Relaxed point defects in Ba6Ge4Si2Li5Cu5CdS24 (P1)

Each is one defect in a periodic cell, named by the atoms that it adds and removes. Nearby atoms may have rearranged, and its site needn't be the most stable one. Unless it was free, the lattice is the bulk crystal's, which may come from another functional.

P in place of one S atom (Ba24Cd4Cu20Ge16Li20PS95Si8, charge -1), relaxed in r2SCAN:
188
Lattice="12.5154 -0.0004 0.0006 6.2511 10.9077 -0.0001 0.0893 -0.1847 31.3894" pbc="T T T"
S 4.478 2.665 0.95
S 10.736 2.665 0.95
S 7.604 8.117 0.949
S 13.859 8.119 0.948
Li 3.908 0.386 1.463
Li 10.167 0.386 1.463
Li 7.032 5.838 1.459
Li 13.29 5.839 1.46
S 1.738 0.455 2.648
S 7.996 0.455 2.648
S 4.863 5.909 2.647
S 11.12 5.91 2.648
Ge 3.97 3.878 2.719
Ge 10.227 3.878 2.718
Ge 7.095 9.332 2.717
Ge 13.352 9.332 2.718
S 8.021 4.102 2.797
S 14.279 4.101 2.797
S 11.146 9.555 2.798
S 17.405 9.555 2.8
Li 6.988 2.192 3.934
Li 13.246 2.192 3.934
Li 10.113 7.646 3.935
Li 16.371 7.646 3.935
S 4.764 2.858 4.528
S 11.021 2.858 4.527
S 7.888 8.312 4.526
S 14.146 8.311 4.526
Ba 6.593 5.419 5.355
Ba 12.851 5.419 5.355
Ba 9.72 10.874 5.354
Ba 15.976 10.873 5.354
S 1.63 2.532 6.277
S 7.888 2.532 6.276
S 4.757 7.986 6.277
S 11.014 7.987 6.278
Li 3.876 3.179 6.795
Li 10.134 3.178 6.794
Li 7.003 8.632 6.793
Li 13.261 8.632 6.793
S 11.151 1.25 7.969
S 4.891 1.251 7.97
S 8.018 6.704 7.97
S 14.276 6.704 7.969
Ge 7.095 1.486 8.053
Ge 13.355 1.485 8.055
S 4.868 4.915 8.115
S 11.127 4.914 8.113
Ge 10.222 6.938 8.054
Ge 16.48 6.939 8.054
S 7.995 10.369 8.112
S 14.251 10.369 8.113
Li 7.022 4.97 9.271
Li 13.28 4.971 9.272
Li 10.149 10.423 9.272
Li 16.403 10.427 9.273
S 7.583 2.694 9.87
S 13.844 2.694 9.871
S 10.71 8.147 9.872
S 16.968 8.151 9.87
Ba 4.462 2.995 10.674
Ba 10.722 2.993 10.669
Ba 13.847 8.446 10.67
Ba 7.588 8.45 10.668
S 3.07 0.128 11.547
S 9.321 0.13 11.548
S 6.189 5.589 11.542
S 12.453 5.583 11.547
Cu 1.516 1.774 12.06
Cu 7.771 1.78 12.061
Cu 4.641 7.237 12.062
Cu 10.901 7.232 12.065
S 2.66 3.503 13.229
S 8.919 3.517 13.207
S 5.791 8.968 13.221
S 12.052 8.965 13.22
S 5.782 1.656 13.294
S 12.038 1.658 13.283
Ge 7.558 5.307 13.272
Ge 13.822 5.302 13.279
S 8.904 7.113 13.29
S 15.166 7.108 13.29
Ge 10.69 10.759 13.278
Ge 16.943 10.762 13.28
Cu 4.644 3.375 14.467
Cu 10.894 3.377 14.462
Cu 7.772 8.835 14.465
Cu 14.034 8.832 14.464
S 6.195 5.037 15.032
S 12.462 5.035 15.037
S 9.327 10.492 15.04
S 15.592 10.481 15.046
Ba 7.601 2.186 15.82
Ba 13.822 2.178 15.842
Ba 10.718 7.634 15.819
Ba 16.976 7.636 15.822
S 10.7 2.448 16.636
S 4.468 2.428 16.683
S 7.591 7.88 16.681
S 13.851 7.881 16.68
Cu 3.826 0.176 17.187
Cu 10.093 0.216 17.2
Cu 6.951 5.626 17.183
Cu 13.186 5.628 17.202
S 1.728 0.23 18.307
S 7.973 0.234 18.307
Si 4.013 3.703 18.345
S 4.839 5.695 18.305
S 11.065 5.708 18.264
Si 7.142 9.156 18.343
Si 13.403 9.153 18.346
Si 10.281 3.661 18.391
S 8.118 3.969 18.392
S 14.406 3.953 18.42
S 11.268 9.419 18.424
S 17.525 9.412 18.416
Cu 7.155 2.111 19.524
Cu 13.316 2.095 19.523
Cu 10.269 7.537 19.512
Cu 16.516 7.554 19.521
P 11.151 2.571 20.034
S 4.892 2.675 20.019
S 8.019 8.127 20.017
S 14.264 8.109 20.011
Ba 12.847 5.216 20.827
Ba 6.701 5.264 20.835
Ba 9.792 10.734 20.848
Ba 16.06 10.74 20.86
S 4.896 7.847 21.73
S 11.14 7.859 21.746
S 1.787 2.394 21.751
S 8.019 2.404 21.76
Cu 10.302 3.057 22.073
Cu 3.991 3.032 22.169
Cu 7.111 8.49 22.157
Cu 13.367 8.479 22.153
S 5.063 1.232 23.326
S 8.194 6.697 23.321
S 14.455 6.67 23.286
S 11.326 1.248 23.356
Si 0.963 1.367 23.426
Si 7.214 1.359 23.424
Si 4.086 6.808 23.409
Si 10.346 6.821 23.437
S 4.808 4.775 23.495
S 11.029 4.784 23.543
S 7.914 10.229 23.506
S 14.169 10.224 23.511
Cd 7.225 4.811 24.765
Cd 13.461 4.819 24.756
Cd 10.325 10.282 24.774
Cd 16.608 10.27 24.778
S 7.701 2.369 25.206
S 13.976 2.384 25.202
S 10.832 7.849 25.205
S 17.083 7.821 25.188
Ba 4.523 2.871 26.34
Ba 10.782 2.854 26.34
Ba 7.639 8.309 26.34
Ba 13.905 8.307 26.334
S 3.227 0.022 27.069
S 9.486 0.006 27.067
S 6.359 5.471 27.052
S 12.619 5.47 27.055
Ge 4.625 -0.164 28.847
Ge 10.882 -0.166 28.846
S 5.883 1.63 28.844
S 2.716 3.473 28.765
S 8.971 3.469 28.767
Ge 7.755 5.29 28.833
Ge 14.011 5.291 28.838
S 9.012 7.085 28.85
S 15.269 7.085 28.848
S 5.836 8.923 28.764
S 12.095 8.925 28.754
S 12.144 1.626 28.85
Li 4.717 3.445 30.038
Li 10.975 3.444 30.038
Li 7.839 8.899 30.039
Li 14.096 8.9 30.035
S 6.397 5.062 30.579
S 12.652 5.061 30.583
S 9.517 10.513 30.59
S 15.775 10.512 30.59
Ba 1.443 2.164 31.372
Ba 7.7 2.163 31.374
Ba 4.568 7.622 31.375
Ba 10.827 7.623 31.37

P in place of one S atom (Ba24Cd4Cu20Ge16Li20PS95Si8, charge +1), relaxed in r2SCAN:
188
Lattice="12.5154 -0.0004 0.0006 6.2511 10.9077 -0.0001 0.0893 -0.1847 31.3894" pbc="T T T"
Ba 1.349 2.345 0.001
Ba 7.607 2.346 0.003
Ba 4.473 7.801 0.002
Ba 10.729 7.799 0.002
S 4.474 2.661 0.95
S 7.598 8.114 0.949
S 10.733 2.662 0.951
S 13.856 8.113 0.952
Li 3.909 0.382 1.464
Li 10.169 0.384 1.468
Li 7.034 5.836 1.463
Li 13.291 5.835 1.465
S 1.738 0.452 2.65
S 7.996 0.451 2.65
Ge 3.966 3.877 2.719
Ge 10.223 3.876 2.72
S 4.863 5.906 2.65
S 11.12 5.906 2.651
Ge 7.091 9.33 2.717
Ge 13.347 9.331 2.719
S 8.019 4.098 2.801
S 14.276 4.098 2.801
S 11.143 9.552 2.802
S 17.402 9.552 2.804
Li 6.983 2.188 3.93
Li 13.24 2.188 3.93
Li 10.109 7.642 3.932
Li 16.366 7.641 3.932
S 4.762 2.857 4.528
S 11.019 2.857 4.529
S 7.888 8.312 4.527
S 14.145 8.311 4.528
Ba 3.467 -0.032 5.337
Ba 9.722 -0.032 5.339
Ba 6.593 5.422 5.339
Ba 12.849 5.422 5.338
S 1.628 2.539 6.294
S 7.887 2.539 6.293
S 4.754 7.995 6.295
S 11.013 7.994 6.295
Li 3.882 3.18 6.778
Li 10.14 3.179 6.78
Li 7.009 8.632 6.779
Li 13.267 8.632 6.781
S 4.889 1.248 7.973
S 11.147 1.245 7.975
Ge 7.093 1.477 8.049
S 8.017 6.703 7.976
S 14.274 6.701 7.975
Ge 13.35 1.475 8.051
S 4.867 4.912 8.12
S 11.125 4.913 8.123
Ge 10.22 6.934 8.053
Ge 16.477 6.933 8.052
S 7.993 10.365 8.121
S 14.249 10.365 8.125
Li 7.029 4.956 9.243
Li 13.284 4.956 9.248
Li 10.156 10.407 9.243
Li 16.41 10.409 9.249
S 7.572 2.685 9.882
S 13.83 2.685 9.885
S 10.699 8.139 9.89
S 16.954 8.139 9.889
Ba 4.452 2.992 10.627
Ba 10.704 2.988 10.623
Ba 7.575 8.446 10.63
Ba 13.833 8.44 10.63
S 3.058 0.124 11.555
S 9.307 0.12 11.57
S 6.181 5.585 11.554
S 12.438 5.577 11.565
Cu 1.509 1.772 12.052
Cu 7.766 1.779 12.06
Cu 4.631 7.229 12.067
Cu 10.897 7.236 12.072
S 2.661 3.511 13.221
S 8.913 3.516 13.214
S 5.786 8.965 13.227
S 12.054 8.973 13.232
S 5.768 1.664 13.29
S 12.031 1.665 13.286
Ge 7.551 5.311 13.271
Ge 13.817 5.304 13.275
S 8.898 7.116 13.298
S 15.155 7.118 13.304
Ge 10.684 10.761 13.27
Ge 16.941 10.759 13.278
Cu 10.89 3.395 14.442
Cu 4.635 3.386 14.458
Cu 7.764 8.834 14.465
Cu 14.028 8.842 14.481
S 6.194 5.027 15.043
S 9.332 10.472 15.047
S 12.469 5.016 15.059
S 15.603 10.48 15.072
Ba 7.573 2.161 15.797
Ba 13.844 2.157 15.793
Ba 10.715 7.625 15.806
Ba 16.976 7.626 15.81
S 10.698 2.453 16.62
S 4.457 2.422 16.672
S 7.587 7.878 16.683
S 13.85 7.875 16.69
Cu 3.842 0.169 17.177
Cu 10.112 0.248 17.227
Cu 6.936 5.632 17.185
Cu 13.176 5.629 17.215
S 1.74 0.23 18.299
S 7.975 0.238 18.314
Si 4.007 3.679 18.344
Si 10.253 3.697 18.325
S 4.812 5.681 18.299
S 11.087 5.7 18.309
S 14.38 3.927 18.411
S 8.109 3.964 18.389
Si 7.144 9.147 18.351
Si 13.404 9.152 18.351
S 11.27 9.413 18.419
S 17.526 9.415 18.426
Cu 13.277 2.043 19.498
Cu 7.129 2.1 19.528
Cu 10.275 7.53 19.521
Cu 16.522 7.54 19.528
P 11.188 2.631 19.998
S 4.877 2.658 20.014
S 8.017 8.12 20.015
S 14.273 8.113 20.016
Ba 6.662 5.26 20.862
Ba 12.974 5.283 20.885
Ba 9.809 10.711 20.878
Ba 16.039 10.68 20.907
S 1.767 2.375 21.722
S 8.025 2.397 21.727
S 4.897 7.843 21.726
S 11.152 7.845 21.721
Cu 10.323 3.05 22.006
Cu 3.972 3.028 22.174
Cu 7.11 8.482 22.169
Cu 13.365 8.491 22.172
S 5.069 1.229 23.309
S 11.325 1.225 23.335
S 8.197 6.671 23.292
S 14.454 6.689 23.317
Si 0.956 1.346 23.42
Si 7.218 1.357 23.415
Si 4.088 6.807 23.419
Si 10.343 6.798 23.409
S 4.795 4.77 23.489
S 11.045 4.757 23.483
S 7.921 10.218 23.493
S 14.168 10.224 23.507
Cd 7.216 4.823 24.797
Cd 13.477 4.817 24.8
Cd 10.342 10.271 24.798
Cd 16.602 10.273 24.818
S 7.72 2.374 25.175
S 13.987 2.369 25.175
S 10.843 7.815 25.17
S 17.107 7.823 25.18
Ba 4.53 2.857 26.38
Ba 10.786 2.859 26.387
Ba 7.649 8.309 26.382
Ba 13.905 8.309 26.382
S 3.23 0.013 27.059
S 9.477 0.019 27.07
S 6.351 5.474 27.056
S 12.607 5.471 27.055
S 5.893 1.615 28.847
S 12.149 1.614 28.848
S 2.705 3.458 28.758
S 8.962 3.461 28.762
Ge 7.755 5.286 28.847
Ge 14.012 5.283 28.846
S 9.017 7.075 28.847
S 15.276 7.07 28.847
S 5.825 8.912 28.757
S 12.085 8.907 28.764
Ge 10.881 10.735 28.854
Ge 17.133 10.736 28.859
Li 4.71 3.433 30.049
Li 7.831 8.889 30.049
Li 10.967 3.433 30.051
Li 14.09 8.886 30.053
S 6.388 5.059 30.576
S 12.647 5.056 30.576
S 9.511 10.511 30.579
S 15.768 10.509 30.587

P in place of one S atom (Ba24Cd4Cu20Ge16Li20PS95Si8, atomic moments summing to 0.7 μB), relaxed in r2SCAN:
188
Lattice="12.5154 -0.0004 0.0006 6.2511 10.9077 -0.0001 0.0893 -0.1847 31.3894" pbc="T T T"
Ba 1.351 2.352 0
Ba 7.61 2.353 -0.001
Ba 4.474 7.8 0.002
Ba 10.731 7.799 0.002
S 4.477 2.664 0.949
S 10.735 2.664 0.95
S 7.601 8.118 0.95
S 13.858 8.118 0.951
Li 3.909 0.387 1.465
Li 10.168 0.387 1.467
Li 7.034 5.84 1.464
Li 13.291 5.84 1.465
S 1.737 0.455 2.648
S 7.996 0.455 2.648
S 4.864 5.909 2.649
S 11.121 5.909 2.649
Ge 3.967 3.88 2.718
Ge 10.225 3.879 2.719
Ge 7.094 9.332 2.72
Ge 13.352 9.332 2.721
S 8.02 4.101 2.799
S 14.277 4.101 2.799
S 11.146 9.555 2.798
S 17.404 9.555 2.799
Li 6.986 2.191 3.934
Li 13.244 2.191 3.934
Li 10.113 7.645 3.935
Li 16.371 7.645 3.935
S 4.762 2.859 4.525
S 11.02 2.858 4.526
S 7.889 8.311 4.526
S 14.147 8.311 4.527
Ba 3.467 -0.032 5.345
Ba 9.724 -0.033 5.347
Ba 6.594 5.422 5.345
Ba 12.85 5.421 5.346
S 1.63 2.536 6.28
S 7.888 2.536 6.28
S 4.756 7.99 6.281
S 11.014 7.991 6.283
Li 3.878 3.18 6.786
Li 10.137 3.179 6.788
Li 7.005 8.634 6.788
Li 13.262 8.633 6.788
S 11.15 1.248 7.968
S 4.892 1.25 7.966
Ge 7.095 1.484 8.049
S 8.019 6.704 7.968
S 14.276 6.703 7.968
Ge 13.354 1.484 8.052
S 4.87 4.917 8.112
S 11.128 4.916 8.114
Ge 10.222 6.938 8.053
Ge 16.479 6.939 8.053
S 7.996 10.37 8.113
S 14.252 10.369 8.115
Li 7.024 4.969 9.261
Li 13.282 4.969 9.265
Li 10.152 10.42 9.261
Li 16.405 10.424 9.266
S 7.579 2.694 9.871
S 13.839 2.695 9.872
S 10.706 8.147 9.877
S 16.963 8.15 9.874
Ba 4.457 2.995 10.647
Ba 10.715 2.991 10.645
Ba 7.582 8.448 10.648
Ba 13.841 8.445 10.651
S 6.187 5.586 11.547
S 3.064 0.125 11.551
S 9.315 0.125 11.56
S 12.444 5.58 11.557
Cu 1.515 1.779 12.05
Cu 7.768 1.782 12.052
Cu 4.639 7.238 12.057
Cu 10.899 7.236 12.062
S 2.663 3.513 13.218
S 8.917 3.516 13.208
S 5.792 8.97 13.221
S 12.054 8.968 13.225
S 5.773 1.661 13.285
S 12.035 1.661 13.279
Ge 7.558 5.308 13.269
Ge 13.821 5.308 13.276
S 8.9 7.114 13.292
S 15.162 7.115 13.293
Ge 10.689 10.759 13.271
Ge 16.945 10.762 13.278
Cu 10.894 3.385 14.443
Cu 4.64 3.382 14.453
Cu 7.769 8.835 14.46
Cu 14.032 8.837 14.467
S 6.195 5.032 15.035
S 12.466 5.026 15.048
S 9.333 10.48 15.043
S 15.597 10.48 15.056
Ba 7.589 2.169 15.79
Ba 13.841 2.167 15.787
Ba 10.721 7.627 15.798
Ba 16.979 7.634 15.799
S 10.7 2.444 16.632
S 4.464 2.425 16.678
S 7.591 7.879 16.686
S 13.854 7.875 16.692
Cu 3.834 0.172 17.179
Cu 10.094 0.22 17.206
Cu 6.933 5.63 17.178
Cu 13.183 5.625 17.205
S 1.73 0.233 18.3
S 7.975 0.237 18.315
Si 4.01 3.685 18.342
Si 10.252 3.693 18.322
S 4.815 5.687 18.301
S 11.088 5.698 18.307
Si 7.143 9.149 18.347
Si 13.404 9.151 18.347
S 14.386 3.933 18.42
S 8.11 3.966 18.386
S 11.271 9.414 18.421
S 17.526 9.415 18.427
Cu 7.138 2.104 19.524
Cu 13.278 2.061 19.486
Cu 10.273 7.536 19.517
Cu 16.521 7.544 19.524
P 11.19 2.645 20.018
S 4.885 2.669 20.019
S 8.019 8.127 20.02
S 14.275 8.124 20.024
Ba 6.674 5.269 20.843
Ba 12.958 5.289 20.866
Ba 9.803 10.724 20.861
Ba 16.047 10.699 20.889
S 1.773 2.391 21.735
S 8.026 2.402 21.738
S 4.895 7.852 21.733
S 11.15 7.856 21.733
Cu 10.317 3.054 22.028
Cu 3.98 3.034 22.171
Cu 7.112 8.49 22.165
Cu 13.367 8.496 22.172
S 5.069 1.235 23.316
S 11.327 1.234 23.342
S 8.197 6.685 23.306
S 14.456 6.694 23.322
Si 0.961 1.358 23.422
Si 7.218 1.364 23.42
Si 4.091 6.813 23.421
Si 10.345 6.809 23.417
S 4.8 4.776 23.496
S 11.045 4.77 23.503
S 7.922 10.227 23.502
S 14.174 10.231 23.512
Cd 7.218 4.824 24.786
Cd 13.471 4.821 24.789
Cd 10.339 10.278 24.79
Cd 16.606 10.277 24.807
S 7.715 2.378 25.189
S 13.975 2.377 25.19
S 10.837 7.827 25.185
S 17.101 7.826 25.189
Ba 4.526 2.859 26.378
Ba 10.781 2.855 26.384
Ba 7.649 8.318 26.378
Ba 13.905 8.319 26.377
S 3.221 0.021 27.059
S 9.474 0.02 27.068
S 6.359 5.475 27.058
S 12.612 5.475 27.06
Ge 4.626 -0.162 28.844
Ge 10.883 -0.163 28.849
S 2.706 3.468 28.764
S 8.964 3.466 28.765
S 9.019 7.079 28.849
S 15.276 7.078 28.85
S 5.83 8.922 28.77
S 12.088 8.922 28.772
S 5.893 1.623 28.855
S 12.151 1.621 28.857
Ge 7.756 5.29 28.851
Ge 14.012 5.291 28.851
Li 4.712 3.44 30.046
Li 10.969 3.439 30.047
Li 7.839 8.894 30.047
Li 14.098 8.893 30.047
S 6.388 5.063 30.582
S 12.646 5.062 30.583
S 9.518 10.516 30.582
S 15.776 10.514 30.587
